Relaxed structures from a DFT study of Ti on Si's site at the triple Shockley stacking fault (5,3) on (0001) in SiC (P63mc); 4H polytype

They can include metastable forms, forms that only their symmetry keeps from distorting, and reference structures, such as a clean host or a free molecule. Many lattices were held, and may come from another functional. Learned potentials proposed many of the starting structures, and made any amorphous part.

A periodic cell with the fault and a point defect at one site (144 C, 143 Si and 1 Ti atoms), relaxed in r2SCAN:
288
Lattice="9.2277 -5.3276 0 0 10.6552 0 -1.538 -0.8879 30.1988" pbc="T T T"
Si 4.614 -2.664 0.009
Si 7.69 -2.664 0.009
Si 0 0 0.008
Si 3.076 0 0.009
Si 6.152 0 0.009
Si 1.538 2.663 0.009
Si 4.614 2.663 0.009
Si 7.69 2.663 0.009
Si 0 5.327 0.009
Si 3.076 5.327 0.008
Si 6.152 5.327 0.009
Si 1.538 7.991 0.008
C 4.614 -2.664 1.9
C 7.69 -2.664 1.9
C 0.001 0 1.9
C 3.076 0 1.9
C 6.152 0 1.9
C 1.538 2.664 1.901
C 4.614 2.664 1.9
C 7.69 2.664 1.9
C 0 5.328 1.9
C 3.076 5.328 1.9
C 6.152 5.328 1.9
C 1.538 7.992 1.9
Si 6.152 -3.552 2.524
Si 1.538 -0.888 2.524
Si 4.614 -0.888 2.524
Si 7.69 -0.888 2.524
Si 0 1.776 2.524
Si 3.076 1.776 2.524
Si 6.152 1.776 2.524
Si 1.539 4.44 2.524
Si 4.614 4.44 2.524
Si 7.69 4.44 2.524
Si 0 7.104 2.524
Si 3.076 7.104 2.524
C 6.152 -3.552 4.409
C 1.538 -0.888 4.409
C 4.614 -0.888 4.409
C 7.69 -0.888 4.409
C 0 1.776 4.409
C 3.076 1.776 4.409
C 6.152 1.776 4.409
C 1.538 4.44 4.409
C 4.614 4.44 4.409
C 7.69 4.44 4.409
C 0 7.103 4.409
C 3.076 7.104 4.409
Si 7.689 -4.44 5.041
Si 3.076 -1.775 5.039
Si 6.152 -1.776 5.04
Si 1.538 0.888 5.04
Si 4.614 0.888 5.04
Si 7.69 0.888 5.041
Si 0 3.552 5.04
Si 3.076 3.552 5.04
Si 6.151 3.552 5.039
Si 1.538 6.216 5.04
Si 4.614 6.216 5.04
Si 0 8.879 5.04
C 7.689 -4.44 6.932
C 3.075 -1.775 6.93
C 6.152 -1.776 6.932
C 1.538 0.888 6.931
C 4.614 0.887 6.932
C 7.69 0.887 6.932
C 0.001 3.551 6.93
C 3.076 3.551 6.932
C 6.15 3.551 6.93
C 1.537 6.216 6.932
C 4.613 6.216 6.932
C -0.001 8.879 6.932
Si 6.151 -3.552 7.557
Si 1.537 -0.888 7.555
Si 4.614 -0.888 7.555
Si 7.691 -0.889 7.555
Si 0 1.776 7.555
Si 3.076 1.776 7.556
Si 6.152 1.776 7.555
Si 1.538 4.44 7.556
Si 4.614 4.44 7.555
Si 7.688 4.439 7.555
Si 0 7.103 7.558
Si 3.075 7.105 7.555
C 6.151 -3.552 9.445
C 1.537 -0.888 9.441
C 4.615 -0.888 9.441
C 7.694 -0.89 9.44
C -0.001 1.775 9.441
C 3.076 1.776 9.443
C 6.152 1.775 9.441
C 1.538 4.44 9.441
C 4.613 4.44 9.441
C 7.685 4.438 9.44
C -0.001 7.103 9.445
C 3.075 7.108 9.439
Si 4.614 -2.663 10.071
Si 7.691 -2.665 10.071
Si -0.005 -0.003 10.063
Si 3.076 -0.001 10.067
Si 6.157 -0.003 10.063
Si 1.537 2.664 10.068
Si 4.615 2.664 10.068
Si 7.688 2.663 10.071
Si 0.001 5.327 10.071
Si 3.076 5.333 10.063
Si 6.15 5.327 10.071
Si 1.538 7.993 10.071
C -0.01 -0.006 11.944
C 6.162 -0.006 11.944
C 3.076 5.339 11.944
C 4.615 -2.661 11.959
C 7.692 -2.666 11.959
C 3.076 0 11.956
C 1.537 2.664 11.956
C 4.614 2.664 11.956
C 7.688 2.662 11.959
C 0.003 5.327 11.959
C 6.149 5.327 11.959
C 1.538 7.994 11.959
Si 7.687 -4.442 12.586
Si 3.076 -1.775 12.587
Si 6.155 -1.777 12.586
Si 1.526 0.881 12.568
Si 4.626 0.881 12.568
Si 7.693 0.886 12.586
Si 0.001 3.551 12.588
Si 3.076 3.565 12.569
Si 6.151 3.551 12.587
Si 1.539 6.219 12.586
Si 4.613 6.219 12.586
Si -0.003 8.878 12.586
C 1.447 0.835 14.436
C 4.706 0.835 14.436
C 3.077 3.658 14.437
C 7.676 -4.442 14.476
C 3.076 -1.776 14.477
C 6.162 -1.787 14.476
C 7.705 0.885 14.476
C 0 3.552 14.477
C 6.153 3.552 14.477
C 1.534 6.23 14.476
C 4.619 6.23 14.476
C -0.009 8.869 14.476
Si 6.152 -3.551 15.104
Si 1.527 -0.905 15.103
Si 4.626 -0.905 15.103
Si 7.692 -0.888 15.104
Si -0.019 1.774 15.103
Ti 3.076 1.776 15.107
Si 6.172 1.774 15.103
Si 7.689 4.44 15.104
Si 1.53 4.458 15.103
Si 4.623 4.458 15.103
Si 0.001 7.104 15.104
Si 3.076 7.105 15.104
C 6.153 -3.552 16.993
C 1.538 -0.89 16.993
C 4.616 -0.889 16.993
C 7.691 -0.888 16.993
C -0.001 1.776 16.994
C 6.155 1.776 16.993
C 1.538 4.441 16.994
C 4.616 4.441 16.993
C 7.692 4.44 16.993
C 0.001 7.104 16.993
C 3.077 7.103 16.993
C 3.077 1.776 17.112
Si 4.615 -2.666 17.626
Si 7.688 -2.663 17.626
Si 0.001 0 17.626
Si 3.077 -0.012 17.644
Si 6.153 0 17.626
Si 1.528 2.67 17.644
Si 4.626 2.67 17.644
Si 7.693 2.664 17.626
Si 0 5.33 17.626
Si 3.077 5.327 17.626
Si 6.155 5.329 17.626
Si 1.538 7.99 17.626
C 4.615 -2.666 19.519
C 7.689 -2.663 19.519
C 0.002 0.001 19.52
C 3.077 -0.011 19.535
C 6.152 0.001 19.52
C 1.529 2.669 19.535
C 4.624 2.669 19.535
C 7.693 2.664 19.519
C -0.001 5.329 19.519
C 3.077 5.326 19.52
C 6.154 5.329 19.519
C 1.539 7.99 19.519
Si 6.153 -3.552 20.145
Si 1.537 -0.892 20.15
Si 4.617 -0.892 20.15
Si 7.69 -0.888 20.144
Si -0.003 1.776 20.15
Si 3.077 1.776 20.142
Si 6.157 1.776 20.15
Si 1.536 4.443 20.15
Si 4.617 4.443 20.15
Si 7.691 4.44 20.144
Si 0.001 7.104 20.145
Si 3.077 7.103 20.144
C 6.152 -3.552 22.032
C 1.536 -0.89 22.035
C 4.616 -0.89 22.035
C 7.69 -0.889 22.031
C -0.002 1.774 22.035
C 3.076 1.775 22.031
C 6.154 1.774 22.035
C 1.538 4.441 22.035
C 4.614 4.441 22.035
C 7.689 4.439 22.031
C 0 7.103 22.032
C 3.076 7.103 22.031
Si 7.689 -4.441 22.659
Si 3.076 -1.776 22.659
Si 6.153 -1.777 22.659
Si 1.538 0.887 22.658
Si 4.614 0.887 22.658
Si 7.691 0.887 22.659
Si 0 3.551 22.659
Si 3.076 3.551 22.658
Si 6.152 3.551 22.659
Si 1.538 6.216 22.659
Si 4.614 6.216 22.659
Si -0.001 8.878 22.659
C 7.689 -4.441 24.545
C 3.076 -1.776 24.545
C 6.152 -1.777 24.545
C 1.538 0.887 24.544
C 4.614 0.887 24.544
C 7.69 0.887 24.545
C 0 3.551 24.545
C 3.076 3.551 24.544
C 6.152 3.551 24.545
C 1.538 6.216 24.545
C 4.614 6.216 24.545
C -0.001 8.878 24.545
Si 4.614 -2.664 25.176
Si 7.69 -2.665 25.176
Si 0 -0.001 25.175
Si 3.076 0 25.175
Si 6.152 -0.001 25.175
Si 1.538 2.663 25.175
Si 4.614 2.663 25.175
Si 7.69 2.663 25.176
Si 0.001 5.327 25.176
Si 3.076 5.327 25.175
Si 6.151 5.327 25.176
Si 1.538 7.991 25.176
C 4.614 -2.664 27.068
C 7.69 -2.664 27.067
C 0 -0.001 27.067
C 3.076 0 27.067
C 6.152 -0.001 27.067
C 1.538 2.663 27.067
C 4.614 2.663 27.067
C 7.69 2.663 27.067
C 0 5.327 27.067
C 3.076 5.327 27.067
C 6.152 5.327 27.067
C 1.538 7.991 27.067
Si 7.69 -4.44 27.691
Si 3.076 -1.776 27.691
Si 6.152 -1.776 27.691
Si 1.538 0.887 27.691
Si 4.614 0.887 27.691
Si 7.69 0.887 27.691
Si 0 3.551 27.691
Si 3.076 3.551 27.691
Si 6.152 3.551 27.691
Si 1.538 6.215 27.691
Si 4.614 6.215 27.691
Si 0 8.879 27.691
C 7.69 -4.44 29.576
C 3.076 -1.776 29.577
C 6.152 -1.776 29.577
C 1.538 0.888 29.576
C 4.614 0.888 29.576
C 7.69 0.888 29.577
C 0 3.551 29.577
C 3.076 3.551 29.576
C 6.152 3.551 29.577
C 1.538 6.215 29.576
C 4.614 6.215 29.576
C 0 8.879 29.576

A periodic cell with the fault and a point defect at one site (144 C, 143 Si and 1 Ti atoms), relaxed in r2SCAN:
288
Lattice="9.2277 -5.3276 0 0 10.6552 0 -1.538 -0.8879 30.1988" pbc="T T T"
Si 4.614 -2.665 0.01
Si 7.69 -2.665 0.01
Si 0 -0.001 0.01
Si 3.076 -0.001 0.01
Si 6.152 -0.001 0.01
Si 1.538 2.663 0.01
Si 4.614 2.663 0.01
Si 7.69 2.663 0.01
Si 0 5.326 0.01
Si 3.076 5.326 0.01
Si 6.152 5.326 0.01
Si 1.538 7.99 0.01
C 4.614 -2.665 1.902
C 7.69 -2.665 1.901
C 0 -0.001 1.901
C 3.076 -0.001 1.901
C 6.152 -0.001 1.902
C 1.538 2.663 1.901
C 4.614 2.663 1.901
C 7.69 2.663 1.902
C 0 5.327 1.902
C 3.076 5.327 1.902
C 6.152 5.327 1.902
C 1.538 7.99 1.901
Si 6.152 -3.553 2.526
Si 1.538 -0.889 2.525
Si 4.614 -0.889 2.526
Si 7.69 -0.889 2.526
Si 0 1.775 2.525
Si 3.076 1.775 2.525
Si 6.152 1.775 2.526
Si 1.538 4.439 2.526
Si 4.614 4.439 2.525
Si 7.69 4.439 2.525
Si 0 7.103 2.526
Si 3.076 7.103 2.526
C 6.152 -3.553 4.411
C 1.538 -0.889 4.41
C 4.614 -0.889 4.411
C 7.69 -0.889 4.411
C 0 1.775 4.411
C 3.076 1.775 4.411
C 6.152 1.775 4.411
C 1.538 4.439 4.411
C 4.614 4.439 4.411
C 7.69 4.439 4.411
C 0 7.103 4.411
C 3.076 7.103 4.411
Si 7.69 -4.441 5.042
Si 3.076 -1.777 5.042
Si 6.152 -1.777 5.042
Si 1.538 0.887 5.041
Si 4.614 0.887 5.042
Si 7.69 0.887 5.042
Si 0 3.551 5.042
Si 3.076 3.551 5.042
Si 6.152 3.551 5.042
Si 1.538 6.215 5.042
Si 4.614 6.214 5.042
Si 0 8.878 5.042
C 7.69 -4.441 6.933
C 3.076 -1.777 6.934
C 6.152 -1.777 6.933
C 1.537 0.887 6.933
C 4.614 0.887 6.933
C 7.689 0.887 6.933
C 0 3.551 6.934
C 3.076 3.551 6.933
C 6.152 3.551 6.934
C 1.538 6.214 6.933
C 4.614 6.214 6.933
C 0 8.878 6.933
Si 6.152 -3.553 7.557
Si 1.538 -0.889 7.558
Si 4.614 -0.889 7.558
Si 7.689 -0.889 7.558
Si 0 1.775 7.558
Si 3.075 1.775 7.557
Si 6.151 1.775 7.558
Si 1.538 4.439 7.558
Si 4.613 4.439 7.558
Si 7.69 4.439 7.558
Si 0 7.103 7.557
Si 3.076 7.102 7.558
C 6.152 -3.553 9.442
C 1.538 -0.889 9.444
C 4.614 -0.889 9.444
C 7.69 -0.889 9.444
C 0 1.775 9.444
C 3.075 1.774 9.442
C 6.151 1.775 9.444
C 1.538 4.439 9.444
C 4.613 4.438 9.444
C 7.69 4.439 9.444
C 0 7.104 9.442
C 3.076 7.102 9.444
Si 4.616 -2.666 10.069
Si 7.69 -2.665 10.07
Si 0 -0.001 10.071
Si 3.076 -0.001 10.07
Si 6.152 -0.001 10.072
Si 1.538 2.663 10.07
Si 4.612 2.662 10.069
Si 7.69 2.663 10.07
Si 0 5.329 10.069
Si 3.076 5.327 10.072
Si 6.152 5.327 10.07
Si 1.538 7.991 10.07
C 4.618 -2.667 11.955
C 7.691 -2.664 11.957
C 0 -0.001 11.958
C 3.077 -0.001 11.956
C 6.152 -0.001 11.96
C 1.538 2.664 11.957
C 4.61 2.661 11.955
C 7.689 2.663 11.956
C 0 5.332 11.955
C 3.076 5.327 11.96
C 6.152 5.326 11.957
C 1.539 7.991 11.957
Si 7.69 -4.44 12.583
Si 3.081 -1.779 12.578
Si 6.154 -1.777 12.585
Si 1.539 0.888 12.583
Si 4.613 0.886 12.585
Si 7.69 0.889 12.585
Si 6.147 3.549 12.578
Si 0.001 3.557 12.578
Si 3.075 3.551 12.585
Si 1.539 6.217 12.585
Si 4.616 6.214 12.585
Si 0 8.878 12.583
C 7.691 -4.44 14.472
C 3.087 -1.782 14.459
C 6.156 -1.777 14.474
C 1.539 0.888 14.471
C 4.613 0.886 14.474
C 7.69 0.891 14.474
C 6.143 3.546 14.459
C 0.001 3.563 14.459
C 3.074 3.551 14.474
C 1.54 6.218 14.474
C 4.617 6.213 14.474
C 0.001 8.879 14.472
Si 6.154 -3.553 15.102
Si 1.551 -0.895 15.084
Si 4.618 -0.89 15.1
Si 7.691 -0.884 15.1
Si 0.001 1.79 15.084
Si 3.076 1.775 15.102
Si 6.149 1.774 15.1
Si 1.539 4.443 15.1
Si 4.612 4.437 15.1
Si 7.679 4.433 15.084
Si 0.001 7.105 15.102
Si 3.08 7.102 15.1
C 6.154 -3.552 16.991
C 1.632 -0.941 16.951
C 4.631 -0.891 16.989
C 7.687 -0.873 16.989
C 3.077 1.775 16.991
C 6.142 1.764 16.989
C 0.002 1.883 16.952
C 4.599 4.436 16.989
C 7.598 4.385 16.952
C 1.544 4.455 16.989
C 0.001 7.104 16.991
C 3.088 7.092 16.989
Si 4.617 -2.665 17.622
Si 7.684 -2.644 17.621
Ti 0.001 0 17.626
Si 3.098 -0.004 17.621
Si 6.153 0 17.622
Si 7.677 2.648 17.621
Si 1.546 2.684 17.621
Si 4.614 2.663 17.622
Si 0.002 5.33 17.622
Si 3.077 5.328 17.623
Si 6.132 5.323 17.621
Si 1.553 7.976 17.621
C 4.616 -2.664 19.516
C 7.691 -2.66 19.517
C 3.081 -0.002 19.517
C 6.153 0 19.517
C 1.54 2.668 19.517
C 4.615 2.663 19.516
C 7.688 2.662 19.517
C 0.001 5.328 19.516
C 3.077 5.328 19.517
C 6.15 5.326 19.517
C 1.543 7.989 19.517
C 0.001 0 19.622
Si 6.153 -3.552 20.141
Si 4.618 -0.889 20.144
Si 7.691 -0.885 20.144
Si 3.077 1.776 20.141
Si 6.151 1.774 20.144
Si 1.539 4.443 20.144
Si 4.612 4.438 20.144
Si 0.001 7.103 20.141
Si 3.08 7.102 20.144
Si 1.551 -0.895 20.159
Si 0.001 1.789 20.159
Si 7.679 4.433 20.159
C 6.153 -3.553 22.029
C 1.547 -0.894 22.044
C 4.616 -0.89 22.031
C 7.691 -0.887 22.031
C 0 1.785 22.044
C 3.076 1.775 22.029
C 6.15 1.775 22.031
C 1.538 4.441 22.031
C 4.613 4.438 22.031
C 7.682 4.434 22.044
C 0 7.104 22.029
C 3.078 7.102 22.031
Si 7.69 -4.44 22.66
Si 3.082 -1.78 22.664
Si 6.154 -1.777 22.657
Si 1.539 0.888 22.66
Si 4.613 0.886 22.657
Si 7.69 0.889 22.657
Si 6.147 3.548 22.664
Si 0 3.557 22.664
Si 3.075 3.551 22.657
Si 1.539 6.216 22.657
Si 4.615 6.214 22.657
Si 0 8.878 22.66
C 7.689 -4.44 24.546
C 3.079 -1.778 24.549
C 6.153 -1.777 24.544
C 1.539 0.887 24.546
C 4.614 0.886 24.544
C 7.69 0.888 24.544
C 6.149 3.549 24.549
C 0 3.554 24.549
C 3.075 3.551 24.544
C 1.538 6.216 24.544
C 4.615 6.214 24.544
C 0 8.878 24.546
Si 4.616 -2.666 25.177
Si 7.691 -2.664 25.176
Si 0 -0.001 25.176
Si 3.077 -0.001 25.176
Si 6.152 -0.001 25.175
Si 1.538 2.664 25.176
Si 4.612 2.662 25.177
Si 7.689 2.663 25.176
Si 0.001 5.329 25.177
Si 3.076 5.327 25.175
Si 6.152 5.326 25.177
Si 1.539 7.991 25.176
C 4.615 -2.666 27.068
C 7.69 -2.665 27.068
C 0 -0.001 27.068
C 3.076 -0.001 27.068
C 6.152 -0.001 27.067
C 1.538 2.663 27.068
C 4.613 2.662 27.068
C 7.69 2.663 27.068
C 0 5.328 27.069
C 3.076 5.326 27.067
C 6.152 5.326 27.068
C 1.538 7.99 27.068
Si 7.69 -4.441 27.692
Si 3.077 -1.777 27.692
Si 6.152 -1.777 27.692
Si 1.538 0.887 27.692
Si 4.614 0.886 27.692
Si 7.69 0.887 27.692
Si 0 3.551 27.692
Si 3.076 3.551 27.692
Si 6.152 3.55 27.692
Si 1.538 6.215 27.692
Si 4.614 6.214 27.692
Si 0 8.878 27.692
C 7.69 -4.441 29.577
C 3.076 -1.777 29.577
C 6.152 -1.777 29.578
C 1.538 0.887 29.577
C 4.614 0.887 29.578
C 7.69 0.887 29.578
C 0 3.551 29.577
C 3.076 3.551 29.578
C 6.152 3.55 29.577
C 1.539 6.214 29.578
C 4.614 6.214 29.578
C 0 8.878 29.577

A periodic cell with the fault and a point defect at one site (144 C, 143 Si and 1 Ti atoms), relaxed in r2SCAN:
288
Lattice="9.2277 -5.3276 0 0 10.6552 0 -1.538 -0.8879 30.1988" pbc="T T T"
Si 4.614 -2.664 0.007
Si 7.69 -2.664 0.007
Si 0 0 0.007
Si 3.076 0 0.007
Si 6.152 0 0.007
Si 1.538 2.664 0.007
Si 4.614 2.664 0.007
Si 7.69 2.664 0.007
Si 0 5.328 0.007
Si 3.076 5.328 0.006
Si 6.152 5.328 0.007
Si 1.538 7.991 0.007
C 4.614 -2.664 1.898
C 7.69 -2.664 1.898
C 0 0 1.898
C 3.076 0 1.898
C 6.152 0 1.898
C 1.538 2.664 1.898
C 4.614 2.664 1.898
C 7.69 2.664 1.898
C 0.001 5.328 1.898
C 3.076 5.328 1.898
C 6.152 5.327 1.898
C 1.538 7.991 1.898
Si 6.152 -3.552 2.522
Si 1.538 -0.888 2.522
Si 4.614 -0.888 2.522
Si 7.69 -0.888 2.522
Si 0 1.776 2.522
Si 3.076 1.776 2.522
Si 6.152 1.775 2.522
Si 1.538 4.44 2.522
Si 4.614 4.44 2.522
Si 7.69 4.439 2.522
Si 0 7.103 2.522
Si 3.077 7.103 2.522
C 6.151 -3.553 4.407
C 1.538 -0.889 4.407
C 4.614 -0.889 4.408
C 7.69 -0.888 4.407
C 0 1.775 4.408
C 3.075 1.775 4.408
C 6.151 1.775 4.407
C 1.538 4.44 4.407
C 4.613 4.439 4.407
C 7.689 4.439 4.408
C -0.001 7.103 4.407
C 3.076 7.103 4.407
Si 7.689 -4.441 5.038
Si 3.076 -1.777 5.038
Si 6.153 -1.777 5.037
Si 1.537 0.887 5.039
Si 4.614 0.887 5.038
Si 7.689 0.887 5.039
Si -0.001 3.551 5.038
Si 3.075 3.551 5.038
Si 6.15 3.55 5.037
Si 1.538 6.217 5.037
Si 4.613 6.215 5.039
Si -0.001 8.878 5.038
C 7.688 -4.442 6.929
C 3.076 -1.777 6.929
C 6.155 -1.779 6.927
C 1.537 0.887 6.931
C 4.613 0.886 6.93
C 7.689 0.887 6.932
C 6.147 3.548 6.927
C 0 3.552 6.929
C 3.074 3.552 6.929
C 1.537 6.219 6.927
C 4.613 6.215 6.932
C -0.002 8.878 6.929
Si 4.618 -0.892 7.549
Si 1.537 4.444 7.549
Si 7.684 4.436 7.549
Si 6.152 -3.554 7.556
Si 1.537 -0.89 7.553
Si 7.69 -0.889 7.556
Si -0.002 1.775 7.553
Si 3.076 1.775 7.553
Si 6.15 1.774 7.556
Si 4.612 4.438 7.556
Si -0.001 7.104 7.556
Si 3.075 7.104 7.556
C 6.153 -3.554 9.444
C 1.537 -0.889 9.441
C 4.623 -0.895 9.429
C 7.691 -0.89 9.444
C -0.001 1.775 9.441
C 3.075 1.775 9.441
C 6.149 1.773 9.444
C 4.61 4.438 9.444
C 7.679 4.433 9.429
C 1.537 4.45 9.429
C -0.002 7.105 9.444
C 3.075 7.105 9.444
Si 4.616 -2.666 10.071
Si 7.69 -2.665 10.072
Si -0.013 -0.008 10.054
Si 3.087 -0.008 10.054
Si 6.154 -0.003 10.071
Si 1.537 2.677 10.054
Si 4.612 2.663 10.072
Si 7.685 2.661 10.071
Si -0.001 5.331 10.071
Si 3.075 5.33 10.071
Si 6.148 5.325 10.071
Si 1.537 7.992 10.072
C -0.094 -0.054 11.922
C 3.168 -0.054 11.922
C 1.537 2.769 11.922
C 4.623 -2.676 11.962
C 7.689 -2.664 11.962
C 6.166 -0.004 11.961
C 4.613 2.663 11.962
C 7.679 2.652 11.962
C -0.006 5.341 11.962
C 3.08 5.341 11.961
C 6.136 5.324 11.961
C 1.537 7.991 11.961
Si 7.669 -4.442 12.589
Si 3.087 -1.793 12.589
Si 6.152 -1.777 12.589
Ti 1.537 0.886 12.591
Si 4.633 0.886 12.589
Si 7.689 0.887 12.591
Si -0.009 3.569 12.589
Si 3.084 3.569 12.589
Si 6.15 3.551 12.589
Si 1.537 6.216 12.589
Si 4.613 6.215 12.591
Si -0.012 8.862 12.589
C 7.688 -4.439 14.48
C 3.076 -1.778 14.48
C 6.151 -1.776 14.479
C 4.616 0.888 14.48
C 7.69 0.888 14.48
C -0.002 3.553 14.48
C 3.077 3.553 14.48
C 6.152 3.552 14.479
C 1.538 6.215 14.479
C 4.614 6.215 14.48
C 0 8.877 14.48
C 1.538 0.888 14.596
Si 6.15 -3.551 15.108
Si 1.538 -0.899 15.126
Si 4.613 -0.888 15.107
Si 7.688 -0.887 15.108
Si -0.01 1.782 15.126
Si 3.086 1.781 15.126
Si 6.154 1.777 15.108
Si 1.538 4.439 15.107
Si 4.616 4.441 15.108
Si 7.69 4.44 15.106
Si 0 7.101 15.108
Si 3.076 7.101 15.108
C 6.151 -3.55 16.995
C 1.538 -0.899 17.01
C 4.614 -0.887 16.994
C 7.688 -0.887 16.995
C -0.009 1.781 17.011
C 3.086 1.781 17.011
C 6.154 1.777 16.995
C 1.539 4.439 16.994
C 4.616 4.44 16.995
C 7.691 4.44 16.994
C 0.001 7.102 16.995
C 3.076 7.102 16.995
Si 4.613 -2.664 17.626
Si 7.685 -2.66 17.634
Si 0 0 17.63
Si 3.077 0 17.63
Si 6.152 0.002 17.626
Si 1.539 2.665 17.63
Si 4.62 2.667 17.634
Si 7.692 2.664 17.626
Si 0 5.326 17.626
Si 3.077 5.326 17.626
Si 6.153 5.329 17.626
Si 1.538 7.985 17.634
C 4.614 -2.664 19.519
C 7.687 -2.662 19.524
C 0.001 0 19.521
C 3.077 0 19.521
C 6.152 0.001 19.519
C 1.539 2.664 19.522
C 4.618 2.666 19.524
C 7.692 2.664 19.519
C 0 5.327 19.519
C 3.077 5.327 19.519
C 6.153 5.329 19.519
C 1.539 7.988 19.524
Si 6.151 -3.551 20.145
Si 1.539 -0.889 20.145
Si 4.614 -0.888 20.144
Si 7.689 -0.887 20.145
Si 0 1.777 20.145
Si 3.077 1.776 20.145
Si 6.154 1.776 20.145
Si 1.539 4.44 20.144
Si 4.616 4.441 20.145
Si 7.69 4.44 20.144
Si 0 7.102 20.145
Si 3.077 7.102 20.145
C 6.151 -3.552 22.031
C 1.538 -0.888 22.031
C 4.614 -0.888 22.03
C 7.69 -0.888 22.031
C 0 1.776 22.031
C 3.076 1.776 22.031
C 6.153 1.775 22.031
C 1.538 4.44 22.03
C 4.614 4.44 22.031
C 7.69 4.439 22.03
C 0 7.103 22.031
C 3.076 7.103 22.031
Si 7.69 -4.44 22.656
Si 3.076 -1.776 22.656
Si 6.152 -1.776 22.657
Si 1.538 0.888 22.656
Si 4.614 0.888 22.657
Si 7.69 0.888 22.658
Si 0 3.552 22.656
Si 3.076 3.552 22.657
Si 6.152 3.552 22.657
Si 1.538 6.215 22.657
Si 4.614 6.215 22.658
Si 0 8.879 22.656
C 7.69 -4.44 24.542
C 3.076 -1.776 24.542
C 6.152 -1.776 24.543
C 1.538 0.888 24.542
C 4.614 0.888 24.542
C 7.69 0.888 24.543
C 0 3.552 24.542
C 3.076 3.552 24.542
C 6.152 3.552 24.542
C 1.538 6.215 24.543
C 4.614 6.215 24.543
C 0 8.879 24.542
Si 4.614 -2.664 25.173
Si 7.69 -2.664 25.173
Si 0 0 25.173
Si 3.076 0 25.173
Si 6.152 0 25.174
Si 1.538 2.664 25.173
Si 4.614 2.664 25.173
Si 7.69 2.664 25.173
Si 0 5.327 25.173
Si 3.076 5.328 25.173
Si 6.152 5.328 25.173
Si 1.538 7.991 25.173
C 4.614 -2.664 27.065
C 7.69 -2.664 27.065
C 0.001 0 27.065
C 3.077 0 27.065
C 6.152 0 27.065
C 1.539 2.664 27.065
C 4.614 2.664 27.065
C 7.69 2.664 27.065
C 0.001 5.328 27.065
C 3.076 5.328 27.065
C 6.152 5.328 27.065
C 1.539 7.992 27.065
Si 7.69 -4.44 27.689
Si 3.076 -1.776 27.689
Si 6.152 -1.776 27.689
Si 1.539 0.888 27.689
Si 4.614 0.888 27.689
Si 7.69 0.888 27.689
Si 0.001 3.552 27.689
Si 3.076 3.552 27.689
Si 6.152 3.552 27.689
Si 1.538 6.216 27.689
Si 4.614 6.216 27.689
Si 0.001 8.879 27.689
C 7.69 -4.44 29.575
C 3.076 -1.776 29.574
C 6.152 -1.776 29.574
C 1.538 0.888 29.575
C 4.614 0.888 29.575
C 7.69 0.888 29.574
C 0 3.552 29.574
C 3.076 3.552 29.574
C 6.152 3.552 29.574
C 1.538 6.216 29.574
C 4.614 6.215 29.574
C 0 8.879 29.575
